Relaxed structures: I-42d CuInS2(101) on P63/mmc InGaO3(11-20)

2 cells of CuInS2(101) on 1 of InGaO3(11-20), with [010] along [1-100]; the film is strained by +4.7% and −2.9% in the plane and −1.3% along its normal. The learned potential PET-MAD placed the film on the substrate, for up to three pairs of terminations. DFT then relaxed up to 6 Å on each side of the interface, with the rest of the substrate held and the rest of the film rigid, and the same atoms of each slab alone.

The interface (20 Cu, 22 Ga, 42 In, 66 O and 40 S atoms), relaxed in r2SCAN+rVV10:
190
Lattice="5.753 0 0 0 12.0271 0 0 0 56" pbc="T T F"
O 3.847 4.84 7.122
O 1.907 10.853 7.126
O 4.141 1.071 7.171
O 0.245 3.335 7.229
O 1.613 7.084 7.171
O 5.511 9.346 7.228
In 0.028 5.654 7.327
In 5.726 11.667 7.327
Ga 4.187 2.96 7.404
Ga 1.568 8.974 7.403
In 2.872 0.064 8.747
In 2.881 6.08 8.745
O 0.965 1.006 8.767
O 4.788 7.021 8.766
O 2.98 2.9 8.872
Ga 1.085 2.981 8.858
O 2.774 8.911 8.871
Ga 4.669 8.995 8.857
O 1.109 4.961 9.032
O 4.646 10.973 9.031
In 5.741 0.053 10.538
O 3.823 1.057 10.542
O 0.05 2.939 10.492
O 3.876 4.973 10.487
In 0.012 6.068 10.537
O 1.93 7.071 10.542
O 5.703 8.95 10.492
O 1.877 10.986 10.488
Ga 3.882 3.018 10.553
Ga 1.872 9.032 10.553
In 2.877 0 12.175
O 0.959 1.052 12.175
Ga 0.959 3.007 12.175
O 2.877 3.007 12.175
O 0.959 4.962 12.175
In 2.877 6.014 12.175
O 4.794 7.065 12.175
O 2.877 9.02 12.175
Ga 4.794 9.02 12.175
O 4.794 10.976 12.175
In 0 0 13.835
O 3.835 1.052 13.835
O 0 3.007 13.835
Ga 3.835 3.007 13.835
O 3.835 4.962 13.835
In 0 6.014 13.835
O 1.918 7.065 13.835
O 0 9.02 13.835
Ga 1.918 9.02 13.835
O 1.918 10.976 13.835
In 2.877 0 15.496
O 0.959 1.052 15.496
Ga 0.959 3.007 15.496
O 2.877 3.007 15.496
O 0.959 4.962 15.496
In 2.877 6.014 15.496
O 4.794 7.065 15.496
O 2.877 9.02 15.496
Ga 4.794 9.02 15.496
O 4.794 10.976 15.496
In 0 0 17.157
O 3.835 1.052 17.157
O 0 3.007 17.157
Ga 3.835 3.007 17.157
O 3.835 4.962 17.157
In 0 6.014 17.157
O 1.918 7.065 17.157
O 0 9.02 17.157
Ga 1.918 9.02 17.157
O 1.918 10.976 17.157
In 2.877 0 18.818
O 0.959 1.052 18.818
Ga 0.959 3.007 18.818
O 2.877 3.007 18.818
O 0.959 4.962 18.818
In 2.877 6.014 18.818
O 4.794 7.065 18.818
O 2.877 9.02 18.818
Ga 4.794 9.02 18.818
O 4.794 10.976 18.818
O 3.913 1.082 20.362
Ga 3.895 3.029 20.408
Ga 1.907 9.052 20.45
O 0.06 2.934 20.541
O 3.87 4.959 20.487
In 0.013 6.046 20.48
O 1.915 7.057 20.461
O 5.747 9.049 20.473
O 1.933 11.032 20.528
In 0.018 12.014 20.494
O 2.906 2.761 22.041
O 2.876 8.951 22.043
In 2.946 0.317 22.118
O 1.028 4.909 22.058
Ga 4.767 9.081 22.129
O 4.604 11.055 22.077
Ga 1.036 2.973 22.201
In 2.891 6.05 22.18
O 4.834 7.093 22.209
O 0.945 0.928 22.33
O 0.207 9.526 23.532
Ga 4.109 2.973 23.555
O 3.87 4.764 23.586
Ga 1.876 8.769 23.642
In 0.001 5.814 23.728
O 4.165 1.15 23.769
O 1.795 6.951 23.787
O 0.23 3.275 23.95
In 5.657 11.654 23.909
O 2.861 9.812 24.704
S 1.804 0.746 25.373
S 4.753 6.667 25.849
In 0.687 2.793 26.022
In 3.733 8.856 26.235
S 2.233 4.574 26.62
S 5.225 10.753 26.653
In 3.442 0.35 27.211
In 0.815 6.388 27.461
S 4.854 2.318 27.898
S 2.13 8.374 28.1
Cu 3.464 4.061 28.51
Cu 0.685 10.127 28.53
S 1.953 11.924 29.148
S 4.821 5.816 29.181
Cu 0.519 1.676 29.634
Cu 3.561 7.646 29.764
S 2.065 3.35 30.192
S 4.993 9.406 30.176
In 0.651 5.245 30.956
In 3.528 11.258 30.956
S 5.121 1.046 31.557
S 2.245 7.059 31.557
In 3.528 2.858 32.163
In 0.652 8.872 32.163
S 4.982 4.72 32.925
S 2.105 10.734 32.925
Cu 0.65 0.442 33.374
Cu 3.526 6.456 33.374
S 1.958 2.232 33.989
S 4.834 8.245 33.989
Cu 0.648 4.025 34.604
Cu 3.525 10.038 34.604
S 2.107 5.755 35.05
S 4.983 11.769 35.05
In 3.528 1.599 35.816
In 0.651 7.613 35.816
S 5.121 3.414 36.417
S 2.245 9.427 36.417
In 3.528 5.226 37.024
In 0.652 11.24 37.024
S 2.105 1.075 37.785
S 4.982 7.088 37.785
Cu 0.65 2.81 38.234
Cu 3.526 8.824 38.234
S 1.958 4.599 38.849
S 4.834 10.613 38.849
Cu 3.525 0.379 39.464
Cu 0.648 6.393 39.464
S 4.983 2.109 39.911
S 2.107 8.123 39.911
In 3.528 3.967 40.677
In 0.651 9.981 40.677
S 5.121 5.782 41.278
S 2.245 11.795 41.278
In 0.652 1.58 41.884
In 3.528 7.594 41.884
S 2.105 3.442 42.645
S 4.982 9.456 42.645
Cu 0.65 5.178 43.095
Cu 3.526 11.192 43.095
S 4.834 0.954 43.71
S 1.958 6.968 43.71
Cu 3.532 2.751 44.334
Cu 0.655 8.764 44.334
S 4.989 4.484 44.766
S 2.112 10.498 44.766
In 0.657 0.317 45.526
In 3.534 6.33 45.526
S 2.171 2.205 46.114
S 5.047 8.219 46.114
In 0.54 3.975 46.861
In 3.417 9.989 46.861
S 1.949 5.984 47.433
S 4.826 11.997 47.433
Cu 3.809 2.093 47.601
Cu 0.933 8.106 47.601
Cu 3.513 4.741 48.215
Cu 0.636 10.754 48.215
S 5.041 3.414 48.875
S 2.164 9.428 48.875

The strained slab of I-42d CuInS2(101) alone (20 Cu, 20 In and 40 S atoms), relaxed in r2SCAN+rVV10:
80
Lattice="5.753 0 0 0 12.0271 0 0 0 38.4" pbc="T T F"
S 2.039 0.818 7.448
S 4.915 6.833 7.448
In 1.028 2.539 8.73
S 2.288 4.594 8.662
In 3.904 8.554 8.73
S 5.165 10.61 8.662
In 3.531 0.284 9.287
In 0.654 6.298 9.287
S 4.847 2.252 10.177
S 1.97 8.266 10.177
Cu 3.434 4.066 10.571
Cu 0.558 10.079 10.571
S 4.838 5.794 11.199
S 1.961 11.807 11.199
Cu 0.644 1.582 11.764
Cu 3.52 7.596 11.764
S 2.074 3.331 12.284
S 4.95 9.345 12.284
In 0.643 5.214 13.033
In 3.519 11.228 13.033
S 5.113 1.015 13.634
S 2.236 7.029 13.634
In 3.52 2.827 14.24
In 0.643 8.841 14.24
S 4.973 4.689 15.002
S 2.097 10.703 15.002
Cu 0.641 0.412 15.451
Cu 3.517 6.425 15.451
S 1.949 2.201 16.066
S 4.826 8.214 16.066
Cu 0.639 3.994 16.681
Cu 3.516 10.008 16.681
S 2.098 5.724 17.127
S 4.974 11.738 17.127
In 3.519 1.569 17.893
In 0.643 7.582 17.893
S 5.113 3.383 18.494
S 2.236 9.397 18.494
In 3.52 5.195 19.101
In 0.643 11.209 19.101
S 2.097 1.044 19.862
S 4.973 7.057 19.862
Cu 0.641 2.78 20.311
Cu 3.517 8.793 20.311
S 1.949 4.569 20.927
S 4.826 10.582 20.927
Cu 3.516 0.349 21.541
Cu 0.639 6.362 21.541
S 4.974 2.079 21.988
S 2.098 8.092 21.988
In 3.519 3.936 22.754
In 0.643 9.95 22.754
S 5.113 5.751 23.355
S 2.236 11.765 23.355
In 0.643 1.55 23.961
In 3.52 7.563 23.961
S 2.097 3.412 24.722
S 4.973 9.425 24.722
Cu 0.641 5.148 25.172
Cu 3.517 11.161 25.172
S 4.826 0.923 25.787
S 1.949 6.937 25.787
Cu 3.523 2.72 26.411
Cu 0.647 8.733 26.411
S 4.98 4.454 26.843
S 2.104 10.467 26.843
In 0.648 0.286 27.604
In 3.525 6.3 27.604
S 2.162 2.174 28.191
S 5.038 8.188 28.191
In 0.531 3.945 28.938
In 3.408 9.958 28.938
S 1.941 5.953 29.511
S 4.817 11.967 29.511
Cu 3.801 2.062 29.678
Cu 0.924 8.076 29.678
Cu 3.505 4.71 30.293
Cu 0.628 10.723 30.293
S 5.032 3.384 30.952
S 2.156 9.397 30.952

The interface (20 Cu, 22 Ga, 42 In, 66 O and 40 S atoms), relaxed in r2SCAN+rVV10:
190
Lattice="5.753 0 0 0 12.0271 0 0 0 56" pbc="T T F"
O 3.847 4.84 7.03
O 1.907 10.853 7.034
O 4.141 1.071 7.078
O 0.245 3.335 7.137
O 1.613 7.084 7.078
O 5.511 9.346 7.135
In 0.028 5.654 7.235
In 5.726 11.667 7.235
Ga 4.187 2.96 7.311
Ga 1.568 8.974 7.311
In 2.872 0.064 8.654
O 0.965 1.006 8.675
In 2.881 6.08 8.653
O 4.788 7.021 8.674
O 2.98 2.9 8.779
Ga 1.085 2.981 8.766
O 2.774 8.911 8.779
Ga 4.669 8.995 8.765
O 1.109 4.961 8.939
O 4.646 10.973 8.939
In 5.741 0.053 10.445
O 3.823 1.057 10.449
O 0.05 2.939 10.4
O 3.876 4.973 10.395
In 0.012 6.068 10.445
O 1.93 7.071 10.449
O 5.703 8.95 10.399
O 1.877 10.986 10.395
Ga 3.882 3.018 10.461
Ga 1.872 9.032 10.461
In 2.877 0 12.082
O 0.959 1.052 12.082
Ga 0.959 3.007 12.082
O 2.877 3.007 12.082
O 0.959 4.962 12.082
In 2.877 6.014 12.082
O 4.794 7.065 12.082
O 2.877 9.02 12.082
Ga 4.794 9.02 12.082
O 4.794 10.976 12.082
In 0 0 13.743
O 3.835 1.052 13.743
O 0 3.007 13.743
Ga 3.835 3.007 13.743
O 3.835 4.962 13.743
In 0 6.014 13.743
O 1.918 7.065 13.743
O 0 9.02 13.743
Ga 1.918 9.02 13.743
O 1.918 10.976 13.743
In 2.877 0 15.404
O 0.959 1.052 15.404
Ga 0.959 3.007 15.404
O 2.877 3.007 15.404
O 0.959 4.962 15.404
In 2.877 6.014 15.404
O 4.794 7.065 15.404
O 2.877 9.02 15.404
Ga 4.794 9.02 15.404
O 4.794 10.976 15.404
In 0 0 17.064
O 3.835 1.052 17.064
O 0 3.007 17.064
Ga 3.835 3.007 17.064
O 3.835 4.962 17.064
In 0 6.014 17.064
O 1.918 7.065 17.064
O 0 9.02 17.064
Ga 1.918 9.02 17.064
O 1.918 10.976 17.064
In 2.877 0 18.725
O 0.959 1.052 18.725
Ga 0.959 3.007 18.725
O 2.877 3.007 18.725
O 0.959 4.962 18.725
In 2.877 6.014 18.725
O 4.794 7.065 18.725
O 2.877 9.02 18.725
Ga 4.794 9.02 18.725
O 4.794 10.976 18.725
Ga 3.878 2.995 20.333
O 3.857 4.947 20.336
Ga 1.887 9.005 20.337
O 3.858 1.041 20.418
O 0.046 3.018 20.414
In 0.007 5.983 20.371
O 1.902 7.052 20.408
O 5.722 9.074 20.404
O 1.915 10.984 20.36
In 0.005 11.991 20.382
O 4.688 7.044 21.912
O 1.053 1.017 21.985
O 2.929 3.148 21.975
O 2.839 9.18 21.969
Ga 1.051 3.006 22.054
O 0.953 4.969 22.128
In 2.907 5.883 22.121
Ga 4.72 9.019 22.054
In 2.883 11.951 22.122
O 4.824 11.015 22.163
Ga 1.668 8.988 23.449
Ga 4.08 3.036 23.477
In 0.039 6.324 23.605
O 1.999 7.17 23.613
In 5.718 0.281 23.678
O 3.734 1.22 23.71
O 0.187 2.665 23.713
O 4.158 4.893 23.709
O 5.606 8.689 23.662
O 1.762 10.893 23.798
Cu 2.675 10.389 25.452
Cu 0.25 3.467 25.552
S 1.602 5.141 25.711
S 4.704 11.203 25.754
Cu 3.425 0.697 26.711
Cu 0.683 6.84 26.776
S 1.821 8.809 26.82
S 4.484 2.688 26.914
In 3.122 4.686 27.54
In 0.329 10.611 27.663
S 1.852 0.463 28.238
S 4.762 6.471 28.197
In 0.307 2.346 28.812
In 3.218 8.305 28.83
S 1.774 4.173 29.599
S 4.627 10.178 29.617
Cu 0.315 5.905 30.018
Cu 3.187 11.941 30.035
S 4.5 1.692 30.652
S 1.624 7.706 30.652
Cu 3.19 3.485 31.267
Cu 0.314 9.499 31.267
S 4.649 5.215 31.713
S 1.772 11.229 31.713
In 0.317 1.06 32.479
In 3.194 7.073 32.479
S 1.91 2.874 33.08
S 4.787 8.888 33.08
In 0.317 4.686 33.686
In 3.194 10.7 33.686
S 4.647 0.535 34.448
S 1.771 6.549 34.448
Cu 3.192 2.271 34.897
Cu 0.315 8.284 34.897
S 4.5 4.06 35.512
S 1.624 10.074 35.512
Cu 3.19 5.853 36.127
Cu 0.314 11.867 36.127
S 1.772 1.57 36.573
S 4.649 7.584 36.573
In 0.317 3.428 37.339
In 3.194 9.441 37.339
S 1.91 5.242 37.941
S 4.787 11.256 37.941
In 3.194 1.041 38.547
In 0.317 7.054 38.547
S 4.647 2.903 39.308
S 1.771 8.917 39.308
Cu 3.192 4.639 39.757
Cu 0.315 10.652 39.757
S 1.624 0.414 40.373
S 4.5 6.428 40.373
Cu 0.314 2.208 40.987
Cu 3.19 8.221 40.987
S 1.772 3.938 41.434
S 4.649 9.951 41.434
In 0.317 5.796 42.2
In 3.194 11.809 42.2
S 4.787 1.597 42.801
S 1.91 7.61 42.801
In 3.194 3.409 43.407
In 0.317 9.422 43.407
S 4.622 5.294 44.151
S 1.746 11.307 44.151
Cu 0.315 1.033 44.671
Cu 3.191 7.047 44.671
S 1.631 2.834 45.236
S 4.508 8.848 45.236
Cu 0.229 4.568 45.869
Cu 3.105 10.581 45.869
S 4.519 0.361 46.261
S 1.642 6.374 46.261
In 3.203 2.333 47.15
In 0.327 8.347 47.15
In 0.697 0.079 47.715
In 3.573 6.093 47.715
S 4.835 4.038 47.778
S 1.959 10.051 47.778
S 1.719 1.794 48.994
S 4.596 7.808 48.994

The strained slab of I-42d CuInS2(101) alone (20 Cu, 20 In and 40 S atoms), relaxed in r2SCAN+rVV10:
80
Lattice="5.753 0 0 0 12.0271 0 0 0 38.4" pbc="T T F"
S 1.875 5.269 7.441
S 4.751 11.283 7.441
Cu 0.343 3.935 8.056
Cu 3.219 9.948 8.056
Cu 3.532 0.576 8.726
Cu 0.655 6.589 8.725
S 4.551 2.695 8.871
S 1.674 8.708 8.871
In 3.124 4.686 9.46
In 0.247 10.699 9.46
S 1.882 0.443 10.189
S 4.758 6.456 10.189
In 0.367 2.338 10.799
In 3.244 8.351 10.799
S 1.827 4.184 11.551
S 4.704 10.197 11.551
Cu 0.359 5.913 11.981
Cu 3.236 11.926 11.981
S 4.543 1.698 12.613
S 1.666 7.711 12.613
Cu 3.233 3.491 13.227
Cu 0.356 9.504 13.227
S 4.691 5.221 13.674
S 1.815 11.235 13.674
In 0.36 1.065 14.44
In 3.236 7.079 14.44
S 1.953 2.88 15.041
S 4.83 8.893 15.041
In 0.36 4.692 15.647
In 3.236 10.706 15.647
S 4.69 0.54 16.408
S 1.813 6.554 16.408
Cu 3.234 2.276 16.858
Cu 0.358 8.29 16.858
S 4.543 4.065 17.473
S 1.666 10.079 17.473
Cu 3.233 5.859 18.088
Cu 0.356 11.872 18.088
S 1.815 1.575 18.534
S 4.691 7.589 18.534
In 0.36 3.433 19.3
In 3.236 9.447 19.3
S 1.953 5.248 19.901
S 4.83 11.261 19.901
In 3.236 1.046 20.508
In 0.36 7.06 20.508
S 4.69 2.908 21.269
S 1.813 8.922 21.269
Cu 3.234 4.644 21.718
Cu 0.358 10.658 21.718
S 1.666 0.42 22.333
S 4.543 6.433 22.333
Cu 0.356 2.213 22.948
Cu 3.233 8.227 22.948
S 1.815 3.943 23.395
S 4.691 9.957 23.395
In 0.36 5.801 24.16
In 3.236 11.815 24.16
S 4.83 1.602 24.762
S 1.953 7.616 24.762
In 3.236 3.414 25.368
In 0.36 9.428 25.368
S 4.665 5.299 26.112
S 1.788 11.313 26.112
Cu 0.357 1.039 26.632
Cu 3.234 7.052 26.632
S 1.674 2.839 27.197
S 4.551 8.853 27.197
Cu 0.272 4.573 27.83
Cu 3.148 10.587 27.83
S 4.562 0.366 28.222
S 1.685 6.38 28.222
In 3.246 2.338 29.111
In 0.369 8.352 29.111
In 0.739 0.084 29.676
S 4.878 4.043 29.739
In 3.616 6.098 29.676
S 2.001 10.056 29.739
S 1.762 1.8 30.955
S 4.639 7.813 30.955
